Relaxed structures: Ca3Gd4O9

In Ca3Gd4O9, one Ca atom in 6 (site 3 of 3) was replaced by Sr, In or Bi. All runs used one cell of 32 atoms, in which the atoms and the lattice relaxed.

Sr substituting for Ca (site 3 of 3) in Ca3Gd4O9 (R3), 1 in 6, spin-polarized, relaxed in PBEsol:
32
Lattice="2.9149 5.0488 0 2.9149 -5.0488 0 0 -3.3658 -16.8505" pbc="T T T"
Ca 2.915 1.683 -16.711
Gd 2.915 -1.683 -16.052
O 1.848 -3.155 -14.751
O 4.723 -1.871 -14.751
O 2.173 -0.023 -14.751
Ca 2.915 -5.049 -14.145
Gd 2.915 1.683 -13.496
Ca 2.915 -1.683 -12.837
O 4.025 -3.578 -12.096
O 0.718 -1.697 -12.096
O 4.001 0.226 -12.096
Gd 2.915 -5.049 -10.852
Gd 2.915 1.683 -10.213
O 3.89 -3.563 -9.207
O 0.799 -1.587 -9.207
O 4.055 0.101 -9.207
Ca 2.915 -1.683 -8.23
Gd 2.915 -5.049 -7.679
O 2.344 -3.37 -6.353
O 4.662 -1.334 -6.353
O 1.739 -0.345 -6.353
Sr 2.915 1.683 -5.88
Gd 2.915 -1.683 -4.998
Ca 2.915 -5.049 -4.438
O 3.985 -3.161 -3.639
O 1.1 -1.871 -3.639
O 3.66 -0.017 -3.639
Gd 2.915 1.683 -2.418
Gd 2.915 -1.683 -1.724
O 3.717 0.117 -0.762
O 1.158 1.771 -0.762
O 3.87 3.161 -0.762

In substituting for Ca (site 3 of 3) in Ca3Gd4O9 (R3), 1 in 6, spin-polarized, relaxed in PBEsol:
32
Lattice="2.9016 5.0258 0 2.9016 -5.0258 0 0 -3.3505 -16.9074" pbc="T T T"
Ca 2.902 1.675 -16.774
Gd 2.902 -1.675 -16.13
O 1.844 -3.138 -14.789
O 4.697 -1.86 -14.789
O 2.164 -0.028 -14.789
Ca 2.902 -5.026 -14.221
Gd 2.902 1.675 -13.546
Ca 2.902 -1.675 -12.913
O 4.016 -3.545 -12.117
O 0.725 -1.706 -12.117
O 3.963 0.225 -12.117
Gd 2.902 -5.026 -10.909
Gd 2.902 1.675 -10.256
O 3.857 -3.56 -9.239
O 0.792 -1.56 -9.239
O 4.056 0.094 -9.239
Ca 2.902 -1.675 -8.318
Gd 2.902 -5.026 -7.719
O 2.173 -3.332 -6.413
O 4.701 -1.478 -6.413
O 1.831 -0.216 -6.413
In 2.902 1.675 -6.041
Gd 2.902 -1.675 -4.995
Ca 2.902 -5.026 -4.366
O 3.857 -3.138 -3.56
O 1.157 -1.771 -3.56
O 3.691 -0.116 -3.56
Gd 2.902 1.675 -2.478
Gd 2.902 -1.675 -1.711
O 3.706 0.139 -0.76
O 1.169 1.746 -0.76
O 3.83 3.14 -0.76

Bi substituting for Ca (site 3 of 3) in Ca3Gd4O9 (R3), 1 in 6, spin-polarized, relaxed in PBEsol:
32
Lattice="2.9124 5.0444 0 2.9124 -5.0444 0 0 -3.363 -16.9102" pbc="T T T"
Ca 2.912 1.681 -16.786
Gd 2.912 -1.681 -16.131
O 1.851 -3.145 -14.778
O 4.711 -1.869 -14.778
O 2.175 -0.031 -14.778
Ca 2.912 -5.044 -14.268
Gd 2.912 1.681 -13.547
Ca 2.912 -1.681 -12.915
O 4.039 -3.553 -12.108
O 0.728 -1.721 -12.108
O 3.97 0.23 -12.108
Gd 2.912 -5.044 -10.941
Gd 2.912 1.681 -10.245
O 3.855 -3.56 -9.246
O 0.815 -1.559 -9.246
O 4.068 0.074 -9.246
Ca 2.912 -1.681 -8.289
Gd 2.912 -5.044 -7.766
O 2.316 -3.353 -6.392
O 4.658 -1.363 -6.392
O 1.764 -0.329 -6.392
Bi 2.912 1.681 -6.344
Gd 2.912 -1.681 -4.922
Ca 2.912 -5.044 -4.388
O 3.843 -3.164 -3.518
O 1.163 -1.746 -3.518
O 3.731 -0.134 -3.518
Gd 2.912 1.681 -2.495
Gd 2.912 -1.681 -1.68
O 3.715 0.14 -0.737
O 1.177 1.757 -0.737
O 3.846 3.147 -0.737
